Relaxed structures: P-4m2 AlInAs2(100) [zincblende (110)] on Pbam Pb3O4(100)

3 cells of AlInAs2(100) on 2 of Pb3O4(100), with [011] along [001]; the film is strained by −2.7% and −4.6% in the plane and +2.9% along its normal. The learned potential PET-MAD placed the film on the substrate, for up to three pairs of terminations. DFT then relaxed up to 6 Å on each side of the interface, with the rest of the substrate held and the rest of the film rigid, and the same atoms of each slab alone.

The interface (18 Al, 36 As, 18 In, 56 O and 42 Pb atoms), relaxed in r2SCAN+rVV10:
170
Lattice="6.878 0 0 0 9.8833 0 0 0 61.44" pbc="T T F"
O 1.724 1.006 6.583
O 5.163 1.006 6.583
O 0.002 8.006 6.614
O 3.441 8.006 6.614
Pb 0.003 0.054 7.499
Pb 3.442 0.054 7.499
Pb 1.721 3.101 7.633
Pb 5.16 3.101 7.633
Pb 1.721 6.942 7.594
Pb 5.16 6.942 7.594
O 0.003 1.98 8.633
O 3.442 1.98 8.633
O 1.72 8.987 8.677
O 5.159 8.987 8.677
O 1.72 4.048 9.876
O 5.159 4.048 9.876
O 3.436 6.847 9.963
O 6.875 6.847 9.963
Pb 1.723 1.833 10.959
Pb 5.162 1.833 10.959
Pb 0 4.949 10.99
Pb 3.439 4.949 10.99
Pb 1.717 8.053 10.993
Pb 5.156 8.053 10.993
O 0 3.029 11.993
O 3.439 3.029 11.993
O 1.72 5.833 12.09
O 5.159 5.833 12.09
O 1.72 0.891 13.278
O 5.159 0.891 13.278
O 0 7.971 13.376
O 3.439 7.971 13.376
Pb 1.72 3.094 14.333
Pb 5.159 3.094 14.333
Pb 0 0 14.386
Pb 3.439 0 14.386
Pb 1.72 6.789 14.439
Pb 5.159 6.789 14.439
O 0 1.912 15.397
O 3.439 1.912 15.397
O 1.72 8.992 15.494
O 5.159 8.992 15.494
O 1.72 4.051 16.683
O 5.159 4.051 16.683
O 0 6.854 16.78
O 3.439 6.854 16.78
Pb 1.72 1.848 17.738
Pb 5.159 1.848 17.738
Pb 0 4.942 17.79
Pb 3.439 4.942 17.79
Pb 1.72 8.036 17.843
Pb 5.159 8.036 17.843
O 0 3.029 18.801
O 3.439 3.029 18.801
O 1.72 5.833 18.898
O 5.159 5.833 18.898
O 1.72 0.891 20.087
O 5.159 0.891 20.087
O 0 7.971 20.184
O 3.439 7.971 20.184
Pb 1.72 3.094 21.142
Pb 5.159 3.094 21.142
Pb 0 0 21.194
Pb 3.439 0 21.194
Pb 1.72 6.789 21.247
Pb 5.159 6.789 21.247
O 0 1.912 22.205
O 3.439 1.912 22.205
O 1.72 8.992 22.302
O 5.159 8.992 22.302
O 1.72 4.051 23.491
O 5.159 4.051 23.491
O 0 6.854 23.588
O 3.439 6.854 23.588
Pb 1.724 1.738 24.287
Pb 3.447 4.922 24.524
Pb 6.865 4.943 24.548
Pb 5.162 8.031 24.589
Pb 1.734 7.964 24.826
Pb 5.207 1.8 25.06
O 3.372 3.035 25.595
O 0.088 3.157 25.727
O 1.732 5.765 25.683
O 5.126 5.817 25.664
O 1.544 0.958 26.646
O 6.809 7.829 26.986
O 3.33 7.764 27.183
O 5.155 1.193 27.264
Pb 1.775 3.016 27.344
Pb 5.106 6.589 27.87
Pb 1.624 6.609 28.13
Pb 0.021 9.846 28.072
Pb 3.3 9.773 28.497
Pb 5.286 2.994 28.641
O 4.937 8.448 29.502
O 0.391 2.369 29.572
O 1.859 8.24 29.797
O 4.219 1.801 30.079
As 2.965 4.917 30.851
As 0.948 1.573 31.086
As 5.56 8.089 31.116
Al 0.996 8.923 31.094
Al 3.228 2.512 31.288
Al 5.008 5.778 31.649
In 6.522 2.364 33.231
In 1.995 5.738 33.159
In 4.23 9.051 33.24
As 1.759 8.318 33.343
As 4.046 1.725 33.438
As 6.41 4.959 33.413
As 0.806 1.571 35.433
As 3.082 4.888 35.407
As 5.393 8.157 35.415
Al 3.049 2.464 35.507
Al 5.345 5.732 35.491
Al 0.771 9.032 35.467
As 4.059 1.718 37.588
In 6.517 2.44 37.59
As 6.351 5.012 37.588
In 1.932 5.734 37.59
As 1.766 8.306 37.588
In 4.224 9.029 37.59
As 0.825 1.555 39.72
Al 3.067 2.432 39.719
As 3.118 4.85 39.72
Al 5.36 5.726 39.719
As 5.41 8.144 39.72
Al 0.774 9.021 39.719
As 4.059 1.718 41.85
As 6.351 5.012 41.85
As 1.766 8.306 41.85
In 6.517 2.44 41.852
In 1.932 5.734 41.852
In 4.224 9.029 41.852
As 0.825 1.555 43.982
Al 3.067 2.432 43.981
As 3.118 4.85 43.982
Al 5.36 5.726 43.981
As 5.41 8.144 43.982
Al 0.774 9.021 43.981
As 4.059 1.718 46.112
In 6.517 2.44 46.114
As 6.351 5.012 46.112
In 1.932 5.734 46.114
As 1.766 8.306 46.112
In 4.224 9.029 46.114
As 0.825 1.555 48.245
Al 3.067 2.432 48.243
As 3.118 4.85 48.245
Al 5.36 5.726 48.243
As 5.41 8.144 48.245
Al 0.774 9.021 48.243
In 6.505 2.456 50.343
In 1.919 5.75 50.343
In 4.212 9.045 50.343
As 4.038 1.735 50.389
As 6.33 5.029 50.389
As 1.745 8.323 50.389
As 0.82 1.56 52.477
As 3.113 4.854 52.477
As 5.406 8.149 52.477
Al 3.071 2.43 52.574
Al 5.363 5.725 52.574
Al 0.778 9.019 52.574
In 6.157 2.704 54.171
In 1.571 5.998 54.171
In 3.864 9.293 54.171
As 3.849 1.867 54.841
As 6.142 5.162 54.841
As 1.556 8.456 54.841

The strained slab of P-4m2 AlInAs2(100) [zincblende (110)] alone (18 Al, 36 As and 18 In atoms), relaxed in r2SCAN+rVV10:
72
Lattice="6.878 0 0 0 9.8833 0 0 0 38.4" pbc="T T F"
As 0.697 1.672 7.197
As 2.99 4.967 7.197
As 5.283 8.261 7.197
Al 2.737 2.694 7.996
Al 5.029 5.989 7.996
Al 0.444 9.283 7.996
In 6.558 2.436 9.521
In 1.973 5.731 9.521
In 4.265 9.025 9.521
As 4.085 1.719 9.748
As 6.378 5.013 9.748
As 1.793 8.308 9.748
As 0.799 1.603 11.762
Al 3.058 2.469 11.845
As 3.092 4.897 11.762
Al 5.35 5.763 11.845
As 5.384 8.191 11.762
Al 0.765 9.057 11.845
As 4.063 1.736 13.939
In 6.521 2.458 13.941
As 6.355 5.03 13.939
In 1.936 5.752 13.941
As 1.77 8.325 13.939
In 4.229 9.047 13.941
As 0.829 1.573 16.072
Al 3.071 2.45 16.07
As 3.122 4.868 16.072
Al 5.364 5.745 16.07
As 5.414 8.162 16.072
Al 0.778 9.039 16.07
As 4.063 1.736 18.201
In 6.521 2.458 18.203
As 6.355 5.03 18.201
In 1.936 5.752 18.203
As 1.77 8.325 18.201
In 4.229 9.047 18.203
As 0.829 1.573 20.334
Al 3.071 2.45 20.332
As 3.122 4.868 20.334
Al 5.364 5.745 20.332
As 5.414 8.162 20.334
Al 0.778 9.039 20.332
As 4.063 1.736 22.463
In 6.521 2.458 22.465
As 6.355 5.03 22.463
In 1.936 5.752 22.465
As 1.77 8.325 22.463
In 4.229 9.047 22.465
As 0.829 1.573 24.596
Al 3.071 2.45 24.594
As 3.122 4.868 24.596
Al 5.364 5.745 24.594
As 5.414 8.162 24.596
Al 0.778 9.039 24.594
As 4.042 1.753 26.741
In 6.509 2.474 26.694
As 6.334 5.047 26.741
In 1.923 5.769 26.694
As 1.749 8.342 26.741
In 4.216 9.063 26.694
As 0.824 1.578 28.828
As 3.117 4.872 28.828
As 5.41 8.167 28.828
Al 3.075 2.448 28.925
Al 5.367 5.743 28.925
Al 0.782 9.037 28.925
In 6.161 2.722 30.522
In 1.575 6.016 30.522
In 3.868 9.311 30.522
As 3.853 1.885 31.192
As 6.146 5.18 31.192
As 1.56 8.474 31.192

The interface (18 Al, 36 As, 18 In, 56 O and 42 Pb atoms), relaxed in r2SCAN+rVV10:
170
Lattice="6.878 0 0 0 9.8833 0 0 0 64" pbc="T T F"
O 1.724 1.006 7.775
O 5.163 1.006 7.775
O 0.002 8.006 7.806
O 3.441 8.006 7.806
Pb 0.003 0.054 8.692
Pb 3.442 0.054 8.692
Pb 1.721 3.101 8.825
Pb 5.16 3.101 8.825
Pb 1.721 6.942 8.787
Pb 5.16 6.942 8.787
O 0.003 1.98 9.826
O 3.442 1.98 9.826
O 1.72 8.987 9.869
O 5.159 8.987 9.869
O 1.72 4.048 11.068
O 5.159 4.048 11.068
O 3.436 6.847 11.156
O 6.875 6.847 11.156
Pb 1.723 1.833 12.152
Pb 5.162 1.833 12.152
Pb 0 4.949 12.183
Pb 3.439 4.949 12.183
Pb 1.717 8.053 12.186
Pb 5.156 8.053 12.186
O 0 3.029 13.186
O 3.439 3.029 13.186
O 1.72 5.833 13.283
O 5.159 5.833 13.283
O 1.72 0.891 14.471
O 5.159 0.891 14.471
O 0 7.971 14.568
O 3.439 7.971 14.568
Pb 1.72 3.094 15.526
Pb 5.159 3.094 15.526
Pb 0 0 15.579
Pb 3.439 0 15.579
Pb 1.72 6.789 15.632
Pb 5.159 6.789 15.632
O 0 1.912 16.59
O 3.439 1.912 16.59
O 1.72 8.992 16.687
O 5.159 8.992 16.687
O 1.72 4.051 17.875
O 5.159 4.051 17.875
O 0 6.854 17.972
O 3.439 6.854 17.972
Pb 1.72 1.848 18.93
Pb 5.159 1.848 18.93
Pb 0 4.942 18.983
Pb 3.439 4.942 18.983
Pb 1.72 8.036 19.036
Pb 5.159 8.036 19.036
O 0 3.029 19.994
O 3.439 3.029 19.994
O 1.72 5.833 20.091
O 5.159 5.833 20.091
O 1.72 0.891 21.279
O 5.159 0.891 21.279
O 0 7.971 21.376
O 3.439 7.971 21.376
Pb 1.72 3.094 22.334
Pb 5.159 3.094 22.334
Pb 0 0 22.387
Pb 3.439 0 22.387
Pb 1.72 6.789 22.44
Pb 5.159 6.789 22.44
O 0 1.912 23.398
O 3.439 1.912 23.398
O 1.72 8.992 23.495
O 5.159 8.992 23.495
O 1.72 4.051 24.683
O 5.159 4.051 24.683
O 0 6.854 24.78
O 3.439 6.854 24.78
Pb 1.763 1.751 25.56
Pb 3.448 4.926 25.733
Pb 6.862 4.941 25.747
Pb 5.165 8.011 25.832
Pb 1.726 8.007 25.924
Pb 5.202 1.803 26.092
O 3.417 3.038 26.739
O 5.128 5.833 26.846
O 1.723 5.776 26.898
O 0.022 3.154 26.953
O 1.702 1.025 27.802
O 6.854 7.707 28.192
O 3.294 7.89 28.221
O 5.014 1.096 28.349
Pb 1.635 3.05 28.648
Pb 5.067 6.67 29.143
Pb 1.659 6.627 29.153
Pb 3.248 0.004 29.363
Pb 5.002 3.107 29.431
Pb 6.851 9.816 29.397
O 0.072 2.381 30.281
O 5.095 8.584 30.392
O 1.306 8.368 31.08
O 3.704 2.393 31.222
As 6.477 5.143 32.236
In 0.059 2.608 32.361
In 4.727 8.909 32.359
As 2.276 8.062 32.501
As 4.559 1.617 32.581
In 2.032 5.537 32.823
As 1.195 1.437 34.431
Al 5.794 5.587 34.528
As 5.775 8.018 34.555
Al 1.146 8.887 34.564
Al 3.449 2.241 34.67
As 3.552 4.651 34.66
In 0.071 2.296 36.639
As 6.722 4.87 36.694
In 2.298 5.621 36.727
As 2.138 8.195 36.697
In 4.613 8.889 36.699
As 4.48 1.563 36.753
As 1.204 1.428 38.833
Al 3.446 2.304 38.831
As 3.497 4.722 38.833
Al 5.739 5.599 38.831
As 5.789 8.017 38.833
Al 1.153 8.893 38.831
As 4.438 1.59 40.963
In 0.018 2.312 40.964
As 6.73 4.884 40.963
In 2.311 5.607 40.964
As 2.145 8.179 40.963
In 4.604 8.901 40.964
As 1.204 1.428 43.095
Al 3.446 2.304 43.093
As 3.497 4.722 43.095
Al 5.739 5.599 43.093
As 5.789 8.017 43.095
Al 1.153 8.893 43.093
As 4.438 1.59 45.225
In 0.018 2.312 45.226
As 6.73 4.884 45.225
In 2.311 5.607 45.226
As 2.145 8.179 45.225
In 4.604 8.901 45.226
As 1.204 1.428 47.357
Al 3.446 2.304 47.355
As 3.497 4.722 47.357
Al 5.739 5.599 47.355
As 5.789 8.017 47.357
Al 1.153 8.893 47.355
As 4.438 1.59 49.487
In 0.018 2.312 49.489
As 6.73 4.884 49.487
In 2.311 5.607 49.489
As 2.145 8.179 49.487
In 4.604 8.901 49.489
Al 3.431 2.324 51.578
Al 5.724 5.618 51.578
Al 1.139 8.913 51.578
As 1.178 1.455 51.657
As 3.471 4.75 51.657
As 5.763 8.044 51.657
As 4.46 1.579 53.669
As 6.753 4.873 53.669
As 2.167 8.167 53.669
In 0.054 2.294 53.899
In 2.346 5.588 53.899
In 4.639 8.882 53.899
Al 3.111 2.551 55.418
Al 5.404 5.846 55.418
Al 0.818 9.14 55.418
As 1.078 1.526 56.219
As 3.37 4.821 56.219
As 5.663 8.115 56.219

The strained slab of P-4m2 AlInAs2(100) [zincblende (110)] alone (18 Al, 36 As and 18 In atoms), relaxed in r2SCAN+rVV10:
72
Lattice="6.878 0 0 0 9.8833 0 0 0 38.4" pbc="T T F"
As 4.209 1.765 7.201
As 6.502 5.059 7.201
As 1.917 8.354 7.201
In 6.528 2.595 7.845
In 1.943 5.889 7.845
In 4.235 9.184 7.845
Al 3.437 2.332 9.468
Al 5.73 5.626 9.468
Al 1.145 8.921 9.468
As 1.178 1.466 9.564
As 3.471 4.761 9.564
As 5.764 8.055 9.564
As 4.391 1.641 11.654
In 6.862 2.362 11.699
As 6.683 4.936 11.654
In 2.277 5.657 11.699
As 2.098 8.23 11.654
In 4.57 8.951 11.699
As 1.182 1.465 13.806
Al 3.424 2.341 13.804
As 3.475 4.759 13.806
Al 5.717 5.636 13.804
As 5.768 8.053 13.806
Al 1.131 8.93 13.804
As 4.416 1.627 15.935
In 6.874 2.349 15.937
As 6.708 4.921 15.935
In 2.289 5.643 15.937
As 2.123 8.216 15.935
In 4.582 8.938 15.937
As 1.182 1.465 18.068
Al 3.424 2.341 18.066
As 3.475 4.759 18.068
Al 5.717 5.636 18.066
As 5.768 8.053 18.068
Al 1.131 8.93 18.066
As 4.416 1.627 20.198
In 6.874 2.349 20.199
As 6.708 4.921 20.198
In 2.289 5.643 20.199
As 2.123 8.216 20.198
In 4.582 8.938 20.199
As 1.182 1.465 22.33
Al 3.424 2.341 22.328
As 3.475 4.759 22.33
Al 5.717 5.636 22.328
As 5.768 8.053 22.33
Al 1.131 8.93 22.328
As 4.416 1.627 24.46
In 6.874 2.349 24.461
As 6.708 4.921 24.46
In 2.289 5.643 24.461
As 2.123 8.216 24.46
In 4.582 8.938 24.461
As 1.156 1.492 26.629
Al 3.409 2.361 26.551
As 3.449 4.786 26.629
Al 5.702 5.655 26.551
As 5.741 8.081 26.629
Al 1.117 8.95 26.551
As 4.438 1.615 28.642
As 6.731 4.91 28.642
As 2.145 8.204 28.642
In 0.032 2.33 28.872
In 2.324 5.625 28.872
In 4.617 8.919 28.872
Al 3.089 2.588 30.391
Al 5.382 5.883 30.391
Al 0.796 9.177 30.391
As 1.056 1.563 31.192
As 3.349 4.857 31.192
As 5.641 8.152 31.192
